Relaxed structures: I-42m Zr3GeO8(101) on P63/mmc MoTe2(0001)

3 cells of Zr3GeO8(101) on 8 of MoTe2(0001), with [11-1] along [1-100]; the film is strained by +3.1% and −3.0% in the plane and +0.2% along its normal. The learned potential PET-MAD placed the film on the substrate, for up to three pairs of terminations. DFT then relaxed up to 6 Å on each side of the interface, with the rest of the substrate held and the rest of the film rigid, and the same atoms of each slab alone.

The strained slab of I-42m Zr3GeO8(101) alone (12 Ge, 96 O and 36 Zr atoms), relaxed in r2SCAN+rVV10:
144
Lattice="0 6.1415 0 -14.1833 0 0 0 0 30.72" pbc="T T F"
O -4.372 0.277 6.515
O -9.1 2.324 6.515
O -13.828 4.371 6.516
Zr -0.274 0.141 7.068
O -1.411 1.798 7.106
Zr -5.002 2.189 7.068
O -6.139 3.845 7.106
Zr -9.73 4.236 7.068
O -10.867 5.892 7.106
O -12.956 1.561 7.193
O -3.501 3.609 7.193
O -8.228 5.656 7.193
Ge -8.52 1.183 7.723
Ge -13.248 3.229 7.723
Ge -3.792 5.277 7.723
O -6.853 1.69 8.28
O -11.58 3.737 8.28
O -2.125 5.784 8.28
O -4.231 1.668 8.774
O -8.959 3.715 8.774
O -13.687 5.761 8.774
Zr -11.652 0.064 8.877
Zr -2.196 2.111 8.877
Zr -6.924 4.158 8.877
O -9.642 1.22 9.139
O -0.186 3.268 9.14
O -4.914 5.315 9.139
O -12.124 1.753 9.96
O -2.669 3.8 9.959
O -7.397 5.847 9.96
Zr -5.704 0.982 10.228
Zr -10.431 3.029 10.228
Zr -0.976 5.076 10.229
O -1.174 1.08 10.322
O -5.901 3.127 10.321
O -10.629 5.174 10.321
O -3.879 1.74 11.22
O -8.607 3.788 11.22
O -13.335 5.835 11.22
Zr -13.693 1.919 11.29
Zr -4.237 3.966 11.29
Zr -8.965 6.013 11.29
O -9.99 1.627 11.767
O -0.534 3.674 11.767
O -5.262 5.721 11.767
O -7.213 1.356 11.86
O -11.941 3.403 11.86
O -2.486 5.45 11.86
Ge -2.958 0.904 12.476
Ge -7.686 2.952 12.476
Ge -12.413 4.999 12.476
O -12.991 1.387 13.135
O -1.451 1.64 13.067
O -3.536 3.434 13.135
O -6.178 3.688 13.067
O -8.264 5.481 13.135
O -10.906 5.735 13.067
Zr -11.007 1.823 13.585
Zr -1.551 3.87 13.585
Zr -6.279 5.917 13.585
O -4.067 0.965 13.862
O -8.795 3.013 13.862
O -13.523 5.06 13.862
O -6.548 1.56 14.547
O -11.276 3.607 14.547
O -1.82 5.654 14.547
Zr -0.14 0.821 14.736
Zr -4.868 2.869 14.736
Zr -9.595 4.916 14.736
O -9.739 0.884 14.935
O -0.284 2.931 14.935
O -5.011 4.978 14.935
O -12.358 1.541 15.627
O -2.902 3.588 15.627
O -7.63 5.635 15.627
Zr -8.139 1.815 15.833
Zr -12.867 3.862 15.833
Zr -3.411 5.91 15.833
O -4.387 1.53 16.342
O -9.115 3.577 16.342
O -13.843 5.624 16.342
O -1.625 1.2 16.422
O -6.353 3.247 16.422
O -11.081 5.294 16.422
Ge -11.531 0.768 17.003
Ge -2.075 2.815 17.003
Ge -6.803 4.863 17.003
O -10.024 1.504 17.595
O -0.568 3.551 17.595
O -5.296 5.598 17.595
O -7.381 1.251 17.662
O -12.109 3.298 17.662
O -2.653 5.345 17.662
Zr -5.396 1.686 18.113
Zr -10.124 3.734 18.113
Zr -0.668 5.781 18.113
O -12.64 0.829 18.389
O -3.185 2.876 18.389
O -7.912 4.924 18.389
O -0.96 1.412 19.074
O -5.687 3.459 19.074
O -10.415 5.506 19.074
Zr -8.746 0.68 19.261
Zr -13.474 2.727 19.261
Zr -4.018 4.774 19.261
O -4.14 0.74 19.418
O -8.867 2.787 19.418
O -13.595 4.834 19.418
O -6.832 1.436 20.174
O -11.56 3.484 20.174
O -2.104 5.531 20.174
Zr -2.542 1.666 20.367
Zr -7.269 3.713 20.367
Zr -11.997 5.761 20.367
O -10.286 1.044 20.914
O -13.005 1.358 20.89
O -0.831 3.091 20.914
O -3.55 3.405 20.89
O -5.558 5.138 20.914
O -8.277 5.453 20.89
Ge -6.13 0.545 21.528
Ge -10.858 2.593 21.528
Ge -1.403 4.64 21.528
O -4.545 1.268 21.952
O -9.273 3.315 21.952
O -14.001 5.362 21.952
O -1.834 1.176 22.336
O -6.562 3.223 22.336
O -11.29 5.27 22.336
Zr -13.945 1.577 22.767
Zr -4.489 3.624 22.767
Zr -9.217 5.671 22.767
O -7.272 0.683 22.857
O -12 2.731 22.857
O -2.545 4.778 22.857
Zr -3.479 0.562 23.509
Zr -8.207 2.609 23.509
Zr -12.934 4.656 23.509
O -9.56 1.217 23.803
O -0.104 3.264 23.803
O -4.832 5.311 23.803
O -13.388 0.321 24.217
O -3.932 2.368 24.217
O -8.66 4.415 24.217

The interface (12 Ge, 32 Mo, 96 O, 64 Te and 36 Zr atoms), relaxed in r2SCAN+rVV10:
240
Lattice="0 6.1415 0 -14.1833 0 0 0 0 60.48" pbc="T T F"
Te -12.415 1.024 7.71
Te -8.869 1.024 7.71
Te -5.324 1.024 7.71
Te -1.778 1.024 7.71
Te -10.642 4.094 7.71
Te -7.097 4.094 7.71
Te -3.551 4.094 7.71
Te -0.005 4.094 7.71
Mo -10.644 2.048 9.499
Mo -7.099 2.048 9.499
Mo -3.553 2.048 9.499
Mo -0.007 2.048 9.499
Mo -12.417 5.119 9.499
Mo -8.871 5.119 9.499
Mo -5.326 5.119 9.499
Mo -1.78 5.119 9.499
Te -12.416 1.024 11.293
Te -8.87 1.024 11.293
Te -5.325 1.024 11.293
Te -1.779 1.024 11.293
Te -10.643 4.094 11.293
Te -7.098 4.094 11.293
Te -3.552 4.094 11.293
Te -0.006 4.094 11.293
Te -10.637 2.047 14.771
Te -7.092 2.047 14.771
Te -3.546 2.047 14.771
Te 0 2.047 14.771
Te -12.41 5.118 14.771
Te -8.865 5.118 14.771
Te -5.319 5.118 14.771
Te -1.773 5.118 14.771
Mo -12.41 1.024 16.566
Mo -8.865 1.024 16.566
Mo -5.319 1.024 16.566
Mo -1.773 1.024 16.566
Mo -10.637 4.094 16.566
Mo -7.092 4.094 16.566
Mo -3.546 4.094 16.566
Mo 0 4.094 16.566
Te -10.637 2.047 18.362
Te -7.092 2.047 18.362
Te -3.546 2.047 18.362
Te 0 2.047 18.362
Te -12.41 5.118 18.362
Te -8.865 5.118 18.362
Te -5.319 5.118 18.362
Te -1.773 5.118 18.362
Te -12.41 1.024 21.891
Te -8.865 1.024 21.891
Te -5.319 1.024 21.891
Te -1.773 1.024 21.891
Te -10.637 4.094 21.891
Te -7.092 4.094 21.891
Te -3.546 4.094 21.891
Te 0 4.094 21.891
Mo -10.637 2.047 23.686
Mo -7.092 2.047 23.686
Mo -3.546 2.047 23.686
Mo 0 2.047 23.686
Mo -12.41 5.118 23.686
Mo -8.865 5.118 23.686
Mo -5.319 5.118 23.686
Mo -1.773 5.118 23.686
Te -12.41 1.024 25.481
Te -8.865 1.024 25.481
Te -5.319 1.024 25.481
Te -1.773 1.024 25.481
Te -10.637 4.094 25.481
Te -7.092 4.094 25.481
Te -3.546 4.094 25.481
Te 0 4.094 25.481
Te -3.487 2.084 28.943
Te -5.263 5.131 28.943
Te -14.123 2.058 28.957
Te -10.581 2.064 28.986
Te -7.057 2.065 28.986
Te -12.351 5.137 28.983
Te -1.722 5.13 28.986
Te -8.823 5.155 28.963
Mo -5.231 1.033 30.726
Mo -1.728 1.064 30.746
Mo -7.047 4.151 30.747
Mo -8.831 1.027 30.799
Mo -12.36 1.055 30.776
Mo -14.119 4.087 30.765
Mo -10.562 4.112 30.766
Mo -3.517 4.111 30.773
Te -6.992 2.077 32.494
Te -12.357 5.129 32.535
Te -1.704 5.147 32.534
Te -5.289 5.155 32.541
Te -14.151 2.043 32.551
Te -10.592 2.082 32.593
Te -3.504 2.069 32.562
Te -8.803 5.128 32.591
O -8.415 1.079 35.136
O -13.131 3.155 35.132
O -3.689 5.2 35.134
O -1.785 1.841 35.478
O -6.545 3.914 35.513
O -11.264 5.967 35.53
Zr -6.7 1.969 35.731
Zr -11.415 4.022 35.742
Zr -1.955 6.039 35.736
O -14.052 0.505 36.444
O -4.603 2.559 36.439
O -9.332 4.611 36.446
Zr -9.734 0.648 36.544
Zr -0.278 2.677 36.53
Zr -5.015 4.734 36.538
O -6.066 0.388 36.96
O -10.797 2.439 36.968
O -1.334 4.467 36.961
O -3.158 0.214 37.364
O -7.905 2.264 37.358
O -12.611 4.311 37.368
Ge -3.736 1.851 37.798
Ge -8.463 3.905 37.804
Ge -13.184 5.95 37.807
O -8.969 0.151 38.427
O -11.652 0.447 38.407
O -13.701 2.198 38.419
O -2.199 2.489 38.393
O -4.246 4.248 38.422
O -6.922 4.537 38.395
Zr -6.986 0.598 38.881
Zr -11.716 2.647 38.884
Zr -2.262 4.69 38.882
O -4.886 1.772 39.138
O -9.613 3.821 39.143
O -0.159 5.865 39.139
O -2.571 0.308 39.898
O -7.3 2.357 39.894
O -12.028 4.404 39.899
Zr -0.899 1.629 40.067
Zr -5.627 3.676 40.068
Zr -10.353 5.725 40.071
O -10.494 1.691 40.248
O -1.04 3.735 40.244
O -5.767 5.784 40.245
O -8.388 0.285 40.941
O -13.116 2.332 40.941
O -3.66 4.379 40.941
Zr -4.169 0.559 41.146
Zr -8.897 2.606 41.146
Zr -13.625 4.654 41.146
O -0.418 0.274 41.656
O -2.383 1.991 41.736
O -5.146 2.321 41.656
O -7.111 4.038 41.736
O -9.873 4.368 41.656
O -11.839 6.085 41.736
Ge -12.289 1.559 42.317
Ge -2.833 3.607 42.317
Ge -7.561 5.654 42.317
O -6.054 0.248 42.909
O -10.782 2.295 42.909
O -1.326 4.343 42.909
O -8.139 2.042 42.976
O -12.867 4.089 42.976
O -3.411 6.136 42.976
Zr -1.426 0.43 43.426
Zr -6.154 2.478 43.426
Zr -10.882 4.525 43.426
O -13.398 1.62 43.703
O -3.943 3.667 43.703
O -8.671 5.715 43.703
O -11.151 0.167 44.388
O -1.696 2.215 44.388
O -6.423 4.262 44.388
Zr -9.471 1.476 44.578
Zr -0.015 3.523 44.578
Zr -4.743 5.571 44.578
O -4.887 1.539 44.777
O -9.614 3.586 44.777
O -0.159 5.633 44.777
O -2.778 0.149 45.468
O -7.505 2.196 45.468
O -12.233 4.243 45.468
Zr -12.742 0.423 45.674
Zr -3.287 2.47 45.674
Zr -8.014 4.517 45.674
O -8.991 0.138 46.183
O -13.718 2.185 46.183
O -4.263 4.232 46.183
O -10.956 1.855 46.263
O -1.5 3.902 46.263
O -6.228 5.949 46.263
Ge -6.678 1.423 46.845
Ge -11.406 3.47 46.845
Ge -1.951 5.518 46.845
O -0.443 0.112 47.436
O -5.171 2.159 47.436
O -9.899 4.206 47.436
O -2.529 1.906 47.504
O -7.256 3.953 47.504
O -11.984 6 47.504
Zr -9.969 0.297 47.947
Zr -0.514 2.344 47.947
Zr -5.242 4.391 47.947
O -7.883 1.49 48.14
O -12.61 3.537 48.14
O -3.155 5.584 48.14
O -5.629 0.022 48.934
O -10.357 2.069 48.934
O -0.901 4.116 48.934
Zr -3.904 1.329 49.077
Zr -8.632 3.377 49.077
Zr -13.36 5.424 49.077
O -13.546 1.367 49.334
O -4.091 3.414 49.334
O -8.819 5.461 49.334
O -2.074 1.974 50.157
O -6.802 4.021 50.157
O -11.529 6.068 50.157
Zr -7.165 0.138 50.274
Zr -11.893 2.185 50.274
Zr -2.437 4.232 50.274
O -8.293 1.85 50.546
O -13.02 3.897 50.546
O -3.565 5.945 50.546
O -5.324 1.72 50.993
O -10.052 3.767 50.993
O -0.596 5.814 50.993
Ge -1.371 1.198 51.634
Ge -6.099 3.245 51.634
Ge -10.827 5.292 51.634
O -11.272 1.876 52.105
O -1.817 3.924 52.105
O -6.545 5.971 52.105
Zr -4.52 0.023 52.225
Zr -9.248 2.07 52.225
Zr -13.976 4.117 52.225
O -9.433 0.045 52.254
O -14.161 2.093 52.254
O -4.705 4.14 52.254
O -2.667 0.852 52.78
O -7.395 2.899 52.78
O -12.122 4.946 52.78

The strained slab of I-42m Zr3GeO8(101) alone (12 Ge, 96 O and 36 Zr atoms), relaxed in r2SCAN+rVV10:
144
Lattice="0 6.1415 0 -14.1833 0 0 0 0 30.72" pbc="T T F"
O -8.339 1.154 6.518
O -13.067 3.201 6.518
O -3.612 5.248 6.518
O -1.746 1.883 6.91
O -6.474 3.93 6.91
O -11.201 5.977 6.91
Zr -6.672 2.006 7.213
Zr -11.399 4.053 7.213
Zr -1.944 6.1 7.213
O -14.017 0.533 7.869
Zr -9.672 0.667 7.914
O -4.561 2.581 7.869
Zr -0.217 2.714 7.914
O -9.289 4.628 7.869
Zr -4.944 4.761 7.914
O -6.033 0.391 8.397
O -10.761 2.439 8.397
O -1.305 4.486 8.397
O -3.143 0.248 8.804
O -7.871 2.295 8.804
O -12.598 4.342 8.804
Ge -3.717 1.894 9.248
Ge -8.445 3.941 9.248
Ge -13.173 5.988 9.248
O -8.946 0.168 9.833
O -13.674 2.215 9.833
O -4.218 4.262 9.833
O -11.638 0.46 9.854
O -2.182 2.507 9.854
O -6.91 4.554 9.854
Zr -6.962 0.604 10.32
Zr -11.689 2.651 10.32
Zr -2.234 4.698 10.32
O -4.875 1.788 10.573
O -9.603 3.836 10.573
O -0.148 5.883 10.572
O -2.55 0.321 11.33
O -7.278 2.368 11.33
O -12.006 4.415 11.331
Zr -0.878 1.645 11.501
Zr -5.606 3.693 11.501
Zr -10.333 5.74 11.501
O -10.468 1.702 11.681
O -1.012 3.749 11.681
O -5.74 5.796 11.681
O -8.363 0.298 12.373
O -13.091 2.345 12.373
O -3.636 4.392 12.373
Zr -4.145 0.572 12.579
Zr -8.872 2.619 12.579
Zr -13.6 4.667 12.579
O -0.393 0.287 13.088
O -5.121 2.334 13.088
O -9.849 4.381 13.088
O -2.358 2.004 13.168
O -7.086 4.051 13.168
O -11.814 6.098 13.168
Ge -12.264 1.573 13.749
Ge -2.809 3.62 13.749
Ge -7.536 5.667 13.749
O -6.029 0.261 14.341
O -10.757 2.308 14.341
O -1.301 4.356 14.341
O -3.387 0.008 14.408
O -8.114 2.055 14.408
O -12.842 4.102 14.408
Zr -1.402 0.444 14.858
Zr -6.129 2.491 14.858
Zr -10.857 4.538 14.858
O -13.374 1.633 15.135
O -3.918 3.681 15.135
O -8.646 5.728 15.135
O -11.126 0.18 15.82
O -1.671 2.228 15.82
O -6.399 4.275 15.82
Zr -9.446 1.49 16.01
Zr -14.174 3.537 16.01
Zr -4.718 5.584 16.01
O -4.862 1.552 16.209
O -9.59 3.599 16.209
O -0.134 5.646 16.209
O -2.753 0.162 16.901
O -7.481 2.209 16.901
O -12.209 4.256 16.901
Zr -12.717 0.436 17.106
Zr -3.262 2.483 17.106
Zr -7.99 4.53 17.106
O -8.966 0.151 17.616
O -13.694 2.198 17.616
O -4.238 4.245 17.616
O -10.931 1.868 17.695
O -1.476 3.915 17.695
O -6.203 5.962 17.695
Ge -6.654 1.436 18.277
Ge -11.381 3.484 18.277
Ge -1.926 5.531 18.277
O -0.419 0.125 18.869
O -2.504 1.919 18.936
O -5.147 2.172 18.869
O -7.232 3.966 18.936
O -9.874 4.22 18.869
O -11.96 6.013 18.936
Zr -9.945 0.31 19.379
Zr -0.489 2.357 19.379
Zr -5.217 4.404 19.379
O -7.858 1.503 19.573
O -12.586 3.55 19.573
O -3.13 5.597 19.573
O -5.604 0.035 20.366
O -10.332 2.082 20.366
O -0.877 4.129 20.366
Zr -3.88 1.343 20.509
Zr -8.607 3.39 20.509
Zr -13.335 5.437 20.509
O -13.522 1.38 20.767
O -4.066 3.427 20.767
O -8.794 5.474 20.767
O -2.049 1.987 21.589
O -6.777 4.034 21.589
O -11.505 6.081 21.589
Zr -7.14 0.151 21.706
Zr -11.868 2.198 21.706
Zr -2.413 4.245 21.706
O -8.268 1.864 21.978
O -12.996 3.911 21.978
O -3.54 5.958 21.978
O -5.299 1.733 22.425
O -10.027 3.78 22.425
O -0.571 5.827 22.425
Ge -1.347 1.211 23.066
Ge -6.075 3.258 23.066
Ge -10.802 5.305 23.066
O -11.248 1.89 23.538
O -1.792 3.937 23.538
O -6.52 5.984 23.538
Zr -4.496 0.036 23.658
O -9.409 0.059 23.686
O -14.136 2.106 23.686
Zr -9.223 2.083 23.658
Zr -13.951 4.13 23.658
O -4.681 4.153 23.686
O -2.642 0.865 24.212
O -7.37 2.912 24.212
O -12.098 4.959 24.212

The interface (12 Ge, 32 Mo, 96 O, 64 Te and 36 Zr atoms), relaxed in r2SCAN+rVV10:
240
Lattice="0 6.1415 0 -14.1833 0 0 0 0 60.48" pbc="T T F"
Te -12.415 1.024 7.66
Te -8.869 1.024 7.66
Te -5.324 1.024 7.66
Te -1.778 1.024 7.66
Te -10.642 4.094 7.66
Te -7.097 4.094 7.66
Te -3.551 4.094 7.66
Te -0.005 4.094 7.66
Mo -10.644 2.048 9.45
Mo -7.099 2.048 9.45
Mo -3.553 2.048 9.45
Mo -0.007 2.048 9.45
Mo -12.417 5.119 9.45
Mo -8.871 5.119 9.45
Mo -5.326 5.119 9.45
Mo -1.78 5.119 9.45
Te -12.416 1.024 11.243
Te -8.87 1.024 11.243
Te -5.325 1.024 11.243
Te -1.779 1.024 11.243
Te -10.643 4.094 11.243
Te -7.098 4.094 11.243
Te -3.552 4.094 11.243
Te -0.006 4.094 11.243
Te -10.637 2.047 14.721
Te -7.092 2.047 14.721
Te -3.546 2.047 14.721
Te 0 2.047 14.721
Te -12.41 5.118 14.721
Te -8.865 5.118 14.721
Te -5.319 5.118 14.721
Te -1.773 5.118 14.721
Mo -12.41 1.024 16.517
Mo -8.865 1.024 16.517
Mo -5.319 1.024 16.517
Mo -1.773 1.024 16.517
Mo -10.637 4.094 16.517
Mo -7.092 4.094 16.517
Mo -3.546 4.094 16.517
Mo 0 4.094 16.517
Te -10.637 2.047 18.312
Te -7.092 2.047 18.312
Te -3.546 2.047 18.312
Te 0 2.047 18.312
Te -12.41 5.118 18.312
Te -8.865 5.118 18.312
Te -5.319 5.118 18.312
Te -1.773 5.118 18.312
Te -12.41 1.024 21.841
Te -8.865 1.024 21.841
Te -5.319 1.024 21.841
Te -1.773 1.024 21.841
Te -10.637 4.094 21.841
Te -7.092 4.094 21.841
Te -3.546 4.094 21.841
Te 0 4.094 21.841
Mo -10.637 2.047 23.636
Mo -7.092 2.047 23.636
Mo -3.546 2.047 23.636
Mo 0 2.047 23.636
Mo -12.41 5.118 23.636
Mo -8.865 5.118 23.636
Mo -5.319 5.118 23.636
Mo -1.773 5.118 23.636
Te -12.41 1.024 25.432
Te -8.865 1.024 25.432
Te -5.319 1.024 25.432
Te -1.773 1.024 25.432
Te -10.637 4.094 25.432
Te -7.092 4.094 25.432
Te -3.546 4.094 25.432
Te 0 4.094 25.432
Te -14.14 2.035 28.912
Te -7.072 2.033 28.94
Te -3.522 2.056 28.893
Te -12.372 5.116 28.948
Te -8.853 5.13 28.907
Te -5.283 5.113 28.901
Te -1.741 5.087 28.947
Te -10.616 2.041 28.954
Mo -12.397 1.024 30.748
Mo -8.851 1 30.745
Mo -5.25 1.008 30.699
Mo -1.757 1.04 30.678
Mo -14.124 4.055 30.734
Mo -10.584 4.097 30.729
Mo -7.075 4.128 30.684
Mo -3.551 4.072 30.732
Te -7.03 2.061 32.449
Te -3.507 2.037 32.528
Te -0.016 2.012 32.51
Te -10.613 2.054 32.546
Te -12.365 5.104 32.531
Te -8.813 5.11 32.532
Te -5.326 5.119 32.506
Te -1.734 5.117 32.463
O -8.536 0.859 34.987
O -13.24 2.966 34.985
O -3.74 4.93 34.99
Zr -6.805 1.598 35.622
Zr -11.506 3.643 35.633
Zr -2.033 5.688 35.63
O -0.121 0.535 35.684
O -4.88 2.551 35.682
O -9.6 4.603 35.695
O -2.431 1.463 36.141
O -7.166 3.512 36.138
O -11.881 5.559 36.164
Zr -9.87 0.305 36.474
O -5.533 0.318 36.521
Zr -0.415 2.356 36.482
Zr -5.127 4.39 36.457
O -10.258 2.38 36.576
O -0.788 4.439 36.571
O -7.98 1.274 37.43
O -12.704 3.313 37.428
O -3.254 5.371 37.431
Zr -3.985 1.473 37.493
Zr -8.703 3.533 37.508
Zr -13.419 5.586 37.516
O -11.507 0.82 38.237
O -0.009 1.237 38.168
O -2.039 2.871 38.224
O -4.728 3.278 38.154
O -6.767 4.915 38.226
O -9.455 5.332 38.169
Ge -7.269 0.355 38.819
Ge -11.993 2.408 38.825
Ge -2.541 4.454 38.819
O -5.774 1.201 39.246
O -10.502 3.252 39.262
O -1.052 5.3 39.265
O -3.201 0.972 39.385
O -7.922 3.016 39.389
O -12.651 5.056 39.389
Zr -1.255 1.396 39.859
Zr -5.972 3.446 39.852
Zr -10.702 5.491 39.861
O -8.395 0.56 40.16
O -13.123 2.607 40.161
O -3.673 4.652 40.156
O -10.937 1.141 40.805
O -1.482 3.188 40.805
O -6.21 5.236 40.805
Zr -4.529 0.403 40.995
Zr -9.257 2.45 40.995
Zr -13.985 4.497 40.995
O -14.129 0.465 41.194
O -4.673 2.513 41.194
O -9.401 4.56 41.194
O -2.564 1.123 41.885
O -7.292 3.17 41.885
O -12.02 5.217 41.885
Zr -12.528 1.397 42.091
Zr -3.073 3.444 42.091
Zr -7.801 5.491 42.091
O -8.777 1.111 42.6
O -13.505 3.159 42.6
O -4.049 5.206 42.6
O -6.014 0.781 42.68
O -10.742 2.829 42.68
O -1.287 4.876 42.68
Ge -1.737 0.35 43.262
Ge -6.465 2.397 43.262
Ge -11.192 4.444 43.262
O -11.77 0.833 43.921
O -0.23 1.086 43.853
O -2.315 2.88 43.921
O -4.958 3.133 43.853
O -7.043 4.927 43.921
O -9.685 5.18 43.853
Zr -9.786 1.268 44.371
Zr -0.33 3.315 44.371
Zr -5.058 5.362 44.371
O -2.846 0.411 44.648
O -7.574 2.458 44.648
O -12.302 4.505 44.648
O -5.327 1.005 45.333
O -10.055 3.052 45.333
O -0.599 5.099 45.333
Zr -13.102 0.267 45.522
Zr -3.647 2.314 45.522
Zr -8.374 4.361 45.522
O -8.518 0.329 45.721
O -13.246 2.376 45.721
O -3.79 4.423 45.721
O -11.137 0.986 46.413
O -1.681 3.034 46.413
O -6.409 5.081 46.413
Zr -6.918 1.261 46.619
Zr -11.646 3.308 46.619
Zr -2.19 5.355 46.619
O -3.166 0.975 47.128
O -7.894 3.022 47.128
O -12.622 5.07 47.128
O -0.404 0.645 47.208
O -5.132 2.692 47.208
O -9.86 4.74 47.208
Ge -10.339 0.203 47.816
Ge -0.884 2.251 47.816
Ge -5.611 4.298 47.816
O -8.866 0.991 48.344
O -13.594 3.038 48.344
O -4.138 5.085 48.344
O -6.231 0.734 48.532
O -10.959 2.781 48.532
O -1.503 4.828 48.532
Zr -4.245 1.182 48.819
Zr -8.972 3.229 48.819
Zr -13.7 5.276 48.819
O -11.49 0.219 49.167
O -2.035 2.266 49.167
O -6.763 4.313 49.167
O -13.998 0.876 49.808
O -4.543 2.923 49.808
O -9.27 4.97 49.808
Zr -7.602 0.036 50.144
Zr -12.33 2.083 50.144
Zr -2.874 4.13 50.144
O -3.124 0.209 50.322
O -7.852 2.256 50.322
O -12.58 4.303 50.322
Zr -1.415 1.296 51.259
Zr -6.143 3.343 51.259
Zr -10.871 5.39 51.259
O -5.555 1.109 51.364
O -10.283 3.156 51.364
O -0.827 5.203 51.364
O -11.825 0.906 51.591
O -2.369 2.953 51.591
O -7.097 5 51.591
O -9.196 0.508 51.704
O -13.924 2.555 51.704
O -4.469 4.602 51.704
Ge -4.179 0.191 51.905
Ge -8.907 2.238 51.905
Ge -13.635 4.285 51.905
O -2.802 0.645 52.816
O -7.529 2.692 52.816
O -12.257 4.739 52.816

The strained slab of I-42m Zr3GeO8(101) alone (12 Ge, 96 O and 36 Zr atoms), relaxed in r2SCAN+rVV10:
144
Lattice="0 6.1415 0 -14.1833 0 0 0 0 32" pbc="T T F"
O -8.41 1.046 7.012
O -13.138 3.093 7.012
O -3.683 5.141 7.012
O -0.46 0.859 7.222
O -5.186 2.905 7.224
O -9.915 4.954 7.222
Zr -6.764 1.792 7.756
Zr -11.492 3.839 7.756
Zr -2.036 5.886 7.756
Zr -9.806 0.424 8.348
Zr -0.351 2.471 8.348
Zr -5.079 4.518 8.348
O -2.571 1.621 8.352
O -7.299 3.668 8.352
O -12.027 5.715 8.352
O -5.463 0.497 8.667
O -10.19 2.545 8.666
O -0.735 4.592 8.666
O -7.988 1.301 9.561
O -12.715 3.348 9.561
O -3.26 5.395 9.561
Zr -3.91 1.478 9.809
Zr -8.637 3.525 9.809
Zr -13.365 5.572 9.809
O -0.156 1.204 10.059
O -4.884 3.252 10.06
O -9.612 5.298 10.059
O -11.557 0.867 10.45
O -2.101 2.914 10.45
O -6.83 4.961 10.45
Ge -7.262 0.427 10.952
Ge -11.99 2.474 10.952
Ge -2.534 4.521 10.952
O -5.759 1.224 11.464
O -10.487 3.272 11.464
O -1.031 5.319 11.464
O -3.133 0.927 11.599
O -7.86 2.974 11.599
O -12.588 5.021 11.599
Zr -1.156 1.441 11.964
Zr -5.884 3.488 11.965
Zr -10.611 5.536 11.964
O -8.481 0.53 12.238
O -13.209 2.578 12.238
O -3.753 4.625 12.238
O -10.921 1.139 12.984
O -1.466 3.186 12.984
O -6.193 5.234 12.984
Zr -4.513 0.401 13.173
Zr -9.241 2.448 13.173
Zr -13.969 4.495 13.173
O -14.113 0.463 13.372
O -4.657 2.51 13.372
O -9.385 4.558 13.372
O -2.548 1.12 14.064
O -7.276 3.168 14.064
O -12.003 5.215 14.064
Zr -12.512 1.395 14.27
Zr -3.057 3.442 14.27
Zr -7.785 5.489 14.27
O -8.761 1.109 14.779
O -13.489 3.157 14.779
O -4.033 5.204 14.779
O -5.998 0.779 14.859
O -10.726 2.827 14.859
O -1.271 4.874 14.859
Ge -1.721 0.348 15.44
Ge -6.449 2.395 15.44
Ge -11.176 4.442 15.44
O -0.214 1.084 16.032
O -4.941 3.131 16.032
O -9.669 5.178 16.032
O -11.754 0.831 16.099
O -2.299 2.878 16.099
O -7.027 4.925 16.099
Zr -9.77 1.266 16.549
Zr -0.314 3.313 16.549
Zr -5.042 5.36 16.549
O -2.83 0.409 16.826
O -7.558 2.456 16.826
O -12.286 4.503 16.826
O -5.311 1.003 17.511
O -10.039 3.05 17.511
O -0.583 5.097 17.511
Zr -13.086 0.265 17.701
Zr -3.631 2.312 17.701
Zr -8.358 4.359 17.701
O -8.502 0.327 17.9
O -13.23 2.374 17.9
O -3.774 4.421 17.9
O -11.121 0.984 18.592
O -1.665 3.031 18.592
O -6.393 5.079 18.592
Zr -6.902 1.259 18.797
Zr -11.63 3.306 18.797
Zr -2.174 5.353 18.797
O -3.15 0.973 19.306
O -7.878 3.02 19.306
O -12.606 5.068 19.306
O -0.388 0.643 19.387
O -5.116 2.69 19.387
O -9.844 4.738 19.387
Ge -10.323 0.201 19.995
Ge -0.868 2.249 19.995
Ge -5.595 4.296 19.995
O -8.85 0.989 20.523
O -13.578 3.036 20.523
O -4.122 5.083 20.523
O -6.215 0.732 20.71
O -10.942 2.779 20.71
O -1.487 4.826 20.71
Zr -4.229 1.18 20.998
Zr -8.956 3.227 20.998
Zr -13.684 5.274 20.998
O -11.474 0.217 21.346
O -2.019 2.264 21.346
O -6.747 4.311 21.346
O -13.982 0.874 21.987
O -4.526 2.921 21.987
O -9.254 4.968 21.987
Zr -7.586 0.034 22.322
Zr -12.314 2.081 22.322
Zr -2.858 4.128 22.322
O -3.108 0.207 22.501
O -7.836 2.254 22.501
O -12.563 4.301 22.501
Zr -1.399 1.294 23.438
Zr -6.127 3.341 23.438
Zr -10.855 5.388 23.438
O -5.539 1.107 23.543
O -10.267 3.154 23.543
O -0.811 5.201 23.543
O -11.808 0.903 23.77
O -2.353 2.951 23.77
O -7.081 4.998 23.77
O -9.18 0.506 23.883
O -13.908 2.553 23.883
O -4.453 4.6 23.883
Ge -4.163 0.189 24.084
Ge -8.891 2.236 24.084
Ge -13.619 4.283 24.084
O -2.785 0.643 24.994
O -7.513 2.69 24.994
O -12.241 4.737 24.994
